Relaxed surfaces of Ba4In2Te2S5 (P4/mbm)

Miller indices refer to the conventional cell with roughly a = 8.5 Å, c = 11.2 Å. A slab's termination, or an adsorbate's site, needn't be the most stable one. Unless it was free, the lattice is the bulk crystal's, which may come from another functional.

A (100) slab (16 Ba, 8 In, 20 S and 8 Te atoms), relaxed in r2SCAN+rVV10:
52
Lattice="8.3698 0 0 0 11.0419 0 0 0 31.4517" pbc="T T F"
Te 1.793 5.521 7.922
Ba 1.181 0 8.244
S 7.066 2.067 8.199
S 7.066 8.975 8.199
S 4.006 0 9.312
In 0.061 3.727 9.299
In 0.061 7.314 9.299
Ba 4.315 3.045 9.578
Ba 4.315 7.997 9.578
Ba 6.962 0 10.731
S 1.346 2.165 10.728
S 1.346 8.877 10.728
Te 6.862 5.521 10.857
Te 2.639 5.521 12.095
Ba 2.818 0 12.313
S 5.455 2.128 12.362
S 5.455 8.914 12.362
S 8.336 0 13.606
Ba 8.354 3.104 13.584
Ba 8.354 7.938 13.584
In 4.156 3.755 13.666
In 4.156 7.287 13.666
Ba 5.464 0 14.969
S 2.839 2.165 14.971
S 2.839 8.877 14.971
Te 5.745 5.521 15.17
Te 1.56 5.521 16.282
Ba 1.279 0 16.483
S 7.024 2.165 16.481
S 7.024 8.877 16.481
S 4.151 0 17.846
In 8.341 3.755 17.786
In 8.341 7.287 17.786
Ba 4.169 3.104 17.868
Ba 4.169 7.938 17.868
Ba 7.003 0 19.138
S 1.27 2.128 19.09
S 1.27 8.914 19.09
Te 6.824 5.521 19.357
Te 2.677 5.521 20.595
Ba 2.777 0 20.72
S 5.531 2.165 20.723
S 5.531 8.877 20.723
Ba 0.13 3.045 21.874
Ba 0.13 7.997 21.874
S 8.191 0 22.14
In 4.245 3.727 22.153
In 4.245 7.314 22.153
Ba 5.366 0 23.208
S 2.881 2.067 23.252
S 2.881 8.975 23.252
Te 5.978 5.521 23.529

A (100) slab (16 Ba, 8 In, 20 S and 8 Te atoms), relaxed in r2SCAN+rVV10:
52
Lattice="8.3698 0 0 0 11.0419 0 0 0 34.0869" pbc="T T F"
Ba 6.9 0 8.215
Te 2.445 5.521 9.207
S 5.722 2.355 9.412
S 5.722 8.687 9.412
S 0.068 0 10.61
In 4.141 3.749 10.647
In 4.141 7.293 10.647
Ba 0.021 3.105 11.026
Ba 0.021 7.937 11.026
Ba 5.295 0 11.934
S 2.912 2.26 12.14
S 2.912 8.782 12.14
Te 5.723 5.521 12.199
Te 1.533 5.521 13.464
Ba 1.365 0 13.574
S 7.068 2.081 13.654
S 7.068 8.961 13.654
S 4.187 0 14.916
Ba 4.201 3.113 14.943
Ba 4.201 7.929 14.943
In 8.342 3.727 14.972
In 8.342 7.315 14.972
Ba 7.061 0 16.267
S 1.318 2.151 16.263
S 1.318 8.891 16.263
Te 6.782 5.521 16.48
Te 2.597 5.521 17.607
Ba 2.876 0 17.819
S 5.503 2.151 17.824
S 5.503 8.891 17.824
Ba 0.016 3.113 19.144
In 4.157 3.727 19.114
In 4.157 7.315 19.114
Ba 0.016 7.929 19.144
S 0.002 0 19.17
S 2.883 2.081 20.433
S 2.883 8.961 20.433
Ba 5.55 0 20.513
Te 5.718 5.521 20.623
S 7.097 2.26 21.947
Te 1.538 5.521 21.887
S 7.097 8.782 21.947
Ba 1.11 0 22.153
Ba 4.206 3.105 23.061
Ba 4.206 7.937 23.061
In 8.326 3.749 23.44
In 8.326 7.293 23.44
S 4.253 0 23.477
S 1.537 2.355 24.675
S 1.537 8.687 24.675
Te 6.63 5.521 24.88
Ba 2.715 0 25.872

A (110) slab (16 Ba, 8 In, 20 S and 8 Te atoms), relaxed in r2SCAN+rVV10:
52
Lattice="11.0419 0 0 0 11.8366 0 0 0 27.6366" pbc="T T F"
S 0 0.483 7.707
Ba 2.895 11.671 8.229
Ba 8.147 11.671 8.229
Te 5.521 2.723 8.501
Ba 0 3.025 9.134
S 1.991 8.95 9.059
S 9.051 8.95 9.059
In 3.76 3.036 10.726
In 7.282 3.036 10.726
S 2.068 4.803 10.812
S 8.973 4.803 10.812
In 3.694 8.713 10.776
In 7.348 8.713 10.776
Te 5.521 10.92 10.775
S 2.097 1.189 10.855
S 8.944 1.189 10.855
Te 5.521 6.612 10.879
Ba 0 7.084 10.909
Ba 0 10.744 10.916
S 2.194 8.877 12.743
S 8.848 8.877 12.743
Ba 0 2.992 12.775
Te 5.521 2.96 12.92
S 0 0.025 13.819
S 0 5.943 13.818
Ba 3.13 5.915 13.812
Ba 7.912 5.915 13.812
Ba 3.13 11.833 13.824
Ba 7.912 11.833 13.824
Te 5.521 8.878 14.717
S 2.194 2.958 14.893
S 8.848 2.958 14.893
Ba 0 8.91 14.862
Ba 0 1.166 16.727
Ba 0 4.825 16.72
Te 5.521 0.694 16.757
S 2.097 7.107 16.781
S 8.944 7.107 16.781
S 2.068 10.721 16.824
S 8.973 10.721 16.824
In 3.694 2.794 16.86
In 7.348 2.794 16.86
Te 5.521 5.002 16.861
In 3.76 8.954 16.911
In 7.282 8.954 16.911
Ba 0 8.944 18.502
S 1.991 3.032 18.578
S 9.051 3.032 18.578
Te 5.521 8.641 19.135
Ba 2.895 5.753 19.408
Ba 8.147 5.753 19.408
S 0 6.401 19.929

A (201) slab (24 Ba, 12 In, 30 S and 12 Te atoms), relaxed in r2SCAN+rVV10:
78
Lattice="8.3698 0 0 0 23.6167 0 0 0 28.4645" pbc="T T F"
S 6.942 1.192 8.006
S 5.925 12.671 8.144
S 4.19 22.174 8.43
Te 2.584 15.95 8.858
Te 1.76 4.403 8.965
Ba 4.171 1.296 9.334
Ba 7.002 21.929 9.284
In 4.225 13.727 9.515
In 0.074 2.085 9.591
Ba 5.301 10.011 9.553
Ba 0.01 13.481 9.777
S 2.732 11.812 10.246
S 6.994 7.437 10.298
S 5.686 19.038 10.425
S 1.376 0.277 10.609
In 8.357 5.444 10.845
In 4.197 17.184 10.853
Ba 2.972 21.193 10.883
Ba 1.26 9.245 11.123
Ba 4.224 5.74 11.413
Ba 8.328 17.696 11.442
Te 6.833 3.283 11.736
S 7.105 11.224 11.657
Te 5.655 14.891 11.721
S 5.549 23.15 11.804
S 4.071 8.786 12.117
S 0.065 20.638 12.098
S 2.904 18.161 12.718
S 1.215 6.417 12.796
Te 1.552 14.523 12.846
Te 2.566 2.807 12.875
Ba 4.088 11.78 13.377
Ba 8.367 23.519 13.352
In 4.172 0.579 13.498
Ba 6.954 8.364 13.472
In 8.293 12.344 13.532
Ba 5.558 20.172 13.487
S 1.234 10.327 14.111
S 2.908 22.212 14.179
S 7.092 17.605 14.286
S 5.419 5.874 14.353
In 4.108 3.857 14.932
Ba 2.769 7.837 14.993
In 8.357 15.622 14.967
Ba 1.373 19.646 14.978
Ba 8.273 4.421 15.087
Ba 4.182 16.298 15.113
Te 5.737 1.678 15.619
Te 6.751 13.394 15.589
S 5.399 9.784 15.669
S 7.088 21.657 15.746
S 8.256 7.415 16.347
S 4.25 19.18 16.366
Te 1.47 1.31 16.743
Te 2.648 12.918 16.729
S 1.364 16.668 16.66
S 2.92 4.977 16.808
Ba 4.143 22.122 17.023
Ba 0.039 10.461 17.051
Ba 5.445 6.956 17.341
In 4.172 10.757 17.62
Ba 7.157 18.625 17.582
In 0.012 22.634 17.612
S 5.561 15.924 17.855
S 1.501 20.78 18.039
S 6.917 4.389 18.218
S 2.809 8.764 18.166
Ba 4.194 2.72 18.687
In 0.04 2.474 18.95
Ba 1.116 6.19 18.912
In 4.259 14.117 18.873
Ba 8.356 14.905 19.13
Ba 2.817 17.889 19.181
Te 5.945 11.798 19.5
Te 6.769 0.251 19.607
S 0.005 17.644 20.034
S 1.741 3.53 20.321
S 2.758 15.009 20.458

A (211) slab (24 Ba, 12 In, 30 S and 12 Te atoms), relaxed in r2SCAN+rVV10 with the first 34 atoms held:
78
Lattice="13.8556 0 0 -3.7437 15.7485 0 0 0 27.6278" pbc="T T F"
S 11.328 3.847 11.64
S 3.454 9.036 11.777
Te -2.807 14.324 11.835
In 5.812 2.941 12.209
S 0.926 5.381 12.226
Te 5.335 5.716 12.296
S 11.31 0.108 12.438
Ba -2.477 10.487 12.415
Ba -0.051 2.257 12.638
In 5.516 9.803 12.844
S 5.038 12.201 12.888
Ba 4.259 15.18 12.854
Ba 1.731 11.532 13.316
S 0 8.896 13.413
Ba 12.124 6.261 13.509
S 8.818 5.592 13.938
Ba 9.596 2.613 13.971
In 8.34 7.99 13.981
Ba 0.051 15.536 14.187
S 6.29 1.937 14.387
Ba 2.477 7.306 14.41
Te 8.52 12.077 14.529
S -0.926 12.412 14.599
In 8.044 14.852 14.616
Te 2.807 3.469 14.99
S 10.402 8.757 15.048
S 2.528 13.946 15.185
S 12.253 3.386 15.322
Te 5.992 8.674 15.38
Te 0.279 0.066 15.841
In -2.988 13.039 15.754
S 5.982 15.479 15.771
Ba 6.323 4.837 15.96
S 2.51 10.206 15.983
Te -0.82 14.775 7.928
S 8.461 14.461 8.482
S 2.183 6.054 8.83
In -3.303 15.444 9.157
Ba 6.028 0.432 9.272
S -0.132 2.051 9.492
Ba -0.651 4.98 9.505
Ba 10.701 1.179 9.686
S 4.865 14.454 9.745
Ba 3.311 11.94 10.105
S 0.188 11.235 10.416
In -0.511 13.581 10.4
Ba 0.695 8.245 10.571
S 11.467 7.475 10.665
In 2.99 4.991 10.831
Te 3.458 2.137 10.943
S 7.882 2.379 10.931
Ba 8.937 5.638 10.894
Ba 7.622 13.074 10.995
Te 7.919 9.21 11.448
S 1.601 14.32 11.562
Ba 5.005 12.278 15.972
In 0.513 4.161 16.361
S -0.031 6.553 16.385
Ba -0.802 9.532 16.423
Ba 10.489 5.848 16.893
Ba 6.852 0.858 17.146
S 8.979 3.152 17.06
S 0.016 15.734 17.334
Ba 0.531 12.792 17.462
Ba 11.485 1.607 17.62
In 3.293 2.381 17.653
Ba 9.165 9.779 17.821
S -2.49 11.933 17.858
S 7.851 6.86 18.054
Te 3.437 6.647 18.212
In 2.881 9.459 18.284
S 5.377 3.275 18.411
In 5.815 7.919 18.507
S 11.382 8.029 18.762
Te 0.765 3.176 18.954
S 0.798 10.054 19.3
Te 5.401 10.55 19.253
Ba 0.121 7.026 19.504
